Relaxed structures: Pmn21 WTe2(001) on F-43m CdSe(110)

6 cells of WTe2(001) on 5 of CdSe(110), with [100] along [1-11]; the film is strained by +0.9% and −0.7% in the plane and −0.1% along its normal. The learned potential PET-MAD placed the film on the substrate, for up to three pairs of terminations. DFT then relaxed up to 6 Å on each side of the interface, with the rest of the substrate held and the rest of the film rigid, and the same atoms of each slab alone.

The interface (55 Cd, 55 Se, 48 Te and 24 W atoms), relaxed in r2SCAN+rVV10:
182
Lattice="-8.6421 6.1109 0 -4.3211 -12.2218 0 0 0 50.4" pbc="T T F"
Se -6.476 -10.529 7.105
Se -10.797 -4.418 7.105
Se -6.476 -4.418 7.105
Se -2.155 -4.418 7.105
Se -6.476 1.693 7.105
Cd -4.316 -11.743 7.837
Cd -8.637 -5.632 7.837
Cd -4.316 -5.632 7.837
Cd -8.637 0.479 7.837
Cd -4.316 0.479 7.837
Cd -6.477 -9.151 9.329
Cd -10.798 -3.04 9.329
Cd -6.477 -3.04 9.329
Cd -2.156 -3.04 9.329
Cd -6.477 3.071 9.329
Se -8.639 -7.624 9.499
Se -4.318 -7.624 9.499
Se -8.639 -1.513 9.499
Se -4.318 -1.513 9.499
Se -8.639 4.597 9.499
Se -6.477 -10.648 11.567
Se -10.798 -4.537 11.567
Se -6.477 -4.537 11.567
Se -2.156 -4.537 11.567
Se -6.477 1.574 11.567
Cd -4.316 -12.181 11.656
Cd -8.637 -6.07 11.656
Cd -4.316 -6.07 11.656
Cd -8.637 0.041 11.656
Cd -4.316 0.041 11.656
Cd -6.482 -9.166 13.761
Se -8.642 -7.639 13.761
Se -4.321 -7.639 13.761
Cd -10.803 -3.055 13.761
Cd -6.482 -3.055 13.761
Cd -2.16 -3.056 13.761
Se -8.642 -1.528 13.761
Se -4.321 -1.528 13.761
Cd -6.482 3.056 13.761
Se -8.642 4.583 13.761
Cd -8.642 -6.111 15.922
Cd -4.321 -6.111 15.922
Se -10.803 -4.583 15.922
Se -6.482 -4.583 15.922
Se -2.16 -4.583 15.922
Cd -8.642 0 15.922
Cd -4.321 0 15.922
Cd 0 0 15.922
Se -6.482 1.528 15.922
Se -2.16 1.528 15.922
Cd -6.482 -9.166 18.082
Se -8.642 -7.639 18.082
Se -4.321 -7.639 18.082
Cd -10.803 -3.055 18.082
Cd -6.482 -3.055 18.082
Cd -2.16 -3.056 18.082
Se -8.642 -1.528 18.082
Se -4.321 -1.528 18.082
Cd -6.482 3.056 18.082
Se -8.642 4.583 18.082
Cd -8.642 -6.111 20.243
Cd -4.321 -6.111 20.243
Se -10.803 -4.583 20.243
Se -6.482 -4.583 20.243
Se -2.16 -4.583 20.243
Cd -8.642 0 20.243
Cd -4.321 0 20.243
Cd 0 0 20.243
Se -6.482 1.528 20.243
Se -2.16 1.528 20.243
Cd -6.482 -9.166 22.403
Se -8.642 -7.639 22.403
Se -4.321 -7.639 22.403
Cd -10.803 -3.055 22.403
Cd -6.482 -3.055 22.403
Cd -2.16 -3.056 22.403
Se -8.642 -1.528 22.403
Se -4.321 -1.528 22.403
Cd -6.482 3.056 22.403
Se -8.642 4.583 22.403
Cd -4.325 -12.21 24.541
Cd -8.651 -6.089 24.529
Cd -4.31 -6.081 24.522
Cd -8.644 0.036 24.521
Cd -4.323 0.038 24.517
Se -6.479 -10.664 24.583
Se -10.809 -4.561 24.582
Se -6.484 -4.568 24.566
Se -2.158 -4.541 24.591
Se -6.485 1.567 24.592
Se -4.306 -7.662 26.655
Se -8.665 -7.632 26.689
Cd -6.502 -3.031 26.745
Se -8.663 -1.511 26.677
Se -4.309 -1.542 26.651
Se -8.643 4.606 26.725
Cd -6.496 -9.15 26.785
Cd -10.788 -3.093 26.813
Cd -2.144 -3.072 26.828
Cd -6.499 3.044 26.826
Cd -4.301 -5.702 28.342
Cd -4.315 -11.767 28.442
Cd -8.656 -5.706 28.428
Cd -8.666 0.401 28.437
Cd -4.302 0.402 28.356
Se -6.47 -4.439 28.941
Se -6.495 -10.51 29.021
Se -6.476 1.625 29.026
Se -10.788 -4.406 29.08
Se -2.175 -4.434 29.067
Te -5.002 -5.411 32.105
Te -7.928 -3.343 32.087
Te -10.78 -1.324 32.095
Te -1.409 -0.326 32.105
Te -4.309 1.741 32.09
Te -7.188 3.788 32.094
Te -5.347 -8.926 32.707
Te -8.248 -6.883 32.676
Te -11.127 -4.854 32.735
Te -1.743 -3.828 32.738
Te -4.64 -1.798 32.687
Te -7.531 0.241 32.692
W -6.818 -4.859 34.034
W -3.215 0.23 34.047
W -6.097 2.263 34.047
W -3.914 -6.913 34.071
W -9.701 -2.83 34.069
W -8.96 4.295 34.081
W -4.812 -11.214 34.292
W -7.694 -9.166 34.268
W -10.57 -7.136 34.288
W -4.083 -4.083 34.283
W -6.98 -2.039 34.27
W -9.85 -0.009 34.291
Te -3.386 -9.19 35.638
Te -6.267 -7.144 35.609
Te -9.133 -5.115 35.621
Te -2.667 -2.053 35.624
Te -5.545 -0.021 35.61
Te -8.414 2.011 35.633
Te -5.886 -3.556 36.232
Te -2.29 1.543 36.241
Te -5.157 3.568 36.243
Te -2.998 -5.587 36.259
Te -8.756 -1.52 36.254
Te -8.035 5.616 36.264
Te -4.696 -7.981 39.285
Te -7.576 -5.944 39.285
Te -10.457 -3.907 39.285
Te -1.095 -2.888 39.285
Te -3.975 -0.851 39.285
Te -6.856 1.186 39.285
Te -5.066 -11.575 39.912
Te -7.947 -9.539 39.912
Te -10.828 -7.502 39.912
Te -4.346 -4.446 39.912
Te -7.227 -2.409 39.912
Te -10.108 -0.372 39.912
W -5.787 -6.47 41.259
W -8.668 -4.433 41.259
W -11.549 -2.396 41.259
W -2.186 -1.377 41.259
W -5.067 0.66 41.259
W -7.948 2.697 41.259
W -5.614 -9.294 41.473
W -8.495 -7.257 41.473
W -11.376 -5.22 41.473
W -2.014 -4.201 41.473
W -4.894 -2.164 41.473
W -7.775 -0.127 41.473
Te -3.45 -6.227 42.837
Te -6.33 -4.19 42.837
Te -9.211 -2.153 42.837
Te -2.73 0.902 42.837
Te -5.61 2.939 42.837
Te -8.491 4.976 42.837
Te -3.824 -9.819 43.449
Te -6.704 -7.782 43.449
Te -9.585 -5.745 43.449
Te -3.103 -2.69 43.449
Te -5.984 -0.653 43.449
Te -8.865 1.384 43.449

The strained slab of Pmn21 WTe2(001) alone (48 Te and 24 W atoms), relaxed in r2SCAN+rVV10:
72
Lattice="-8.6421 6.1109 0 -4.3211 -12.2218 0 0 0 25.6" pbc="T T F"
Te -5.022 -5.381 7.107
Te -7.901 -3.346 7.1
Te -10.781 -1.307 7.102
Te -1.415 -0.29 7.102
Te -4.297 1.746 7.104
Te -7.179 3.782 7.101
Te -5.354 -8.912 7.711
Te -8.236 -6.875 7.713
Te -11.116 -4.839 7.71
Te -1.755 -3.819 7.713
Te -4.633 -1.784 7.711
Te -7.516 0.253 7.712
W -3.927 -6.893 9.066
W -6.815 -4.852 9.067
W -9.689 -2.82 9.063
W -3.202 0.236 9.066
W -6.089 2.274 9.064
W -8.966 4.309 9.065
W -4.809 -11.196 9.287
W -7.684 -9.163 9.288
W -10.573 -7.123 9.287
W -4.09 -4.068 9.29
W -6.962 -2.036 9.286
W -9.852 0.007 9.287
Te -3.38 -9.177 10.628
Te -6.261 -7.139 10.629
Te -9.144 -5.101 10.63
Te -2.659 -2.049 10.629
Te -5.538 -0.012 10.627
Te -8.421 2.025 10.628
Te -2.997 -5.579 11.256
Te -5.877 -3.542 11.257
Te -8.756 -1.506 11.251
Te -2.274 1.552 11.256
Te -5.156 3.588 11.252
Te -8.038 5.625 11.255
Te -4.65 -7.911 14.294
Te -7.531 -5.874 14.294
Te -10.412 -3.837 14.294
Te -1.05 -2.818 14.294
Te -3.93 -0.781 14.294
Te -6.811 1.256 14.294
Te -5.021 -11.505 14.921
Te -7.902 -9.468 14.921
Te -10.783 -7.431 14.921
Te -4.301 -4.376 14.921
Te -7.182 -2.339 14.921
Te -10.062 -0.302 14.921
W -5.742 -6.4 16.268
W -8.623 -4.363 16.268
W -11.503 -2.326 16.268
W -2.141 -1.307 16.268
W -5.022 0.73 16.268
W -7.902 2.767 16.268
W -5.569 -9.223 16.482
W -8.45 -7.186 16.482
W -11.331 -5.15 16.482
W -1.968 -4.131 16.482
W -4.849 -2.094 16.482
W -7.73 -0.057 16.482
Te -3.404 -6.157 17.846
Te -6.285 -4.12 17.846
Te -9.166 -2.083 17.846
Te -2.684 0.973 17.846
Te -5.565 3.01 17.846
Te -8.446 5.046 17.846
Te -3.778 -9.749 18.458
Te -6.659 -7.712 18.458
Te -9.54 -5.675 18.458
Te -3.058 -2.62 18.458
Te -5.939 -0.583 18.458
Te -8.82 1.454 18.458
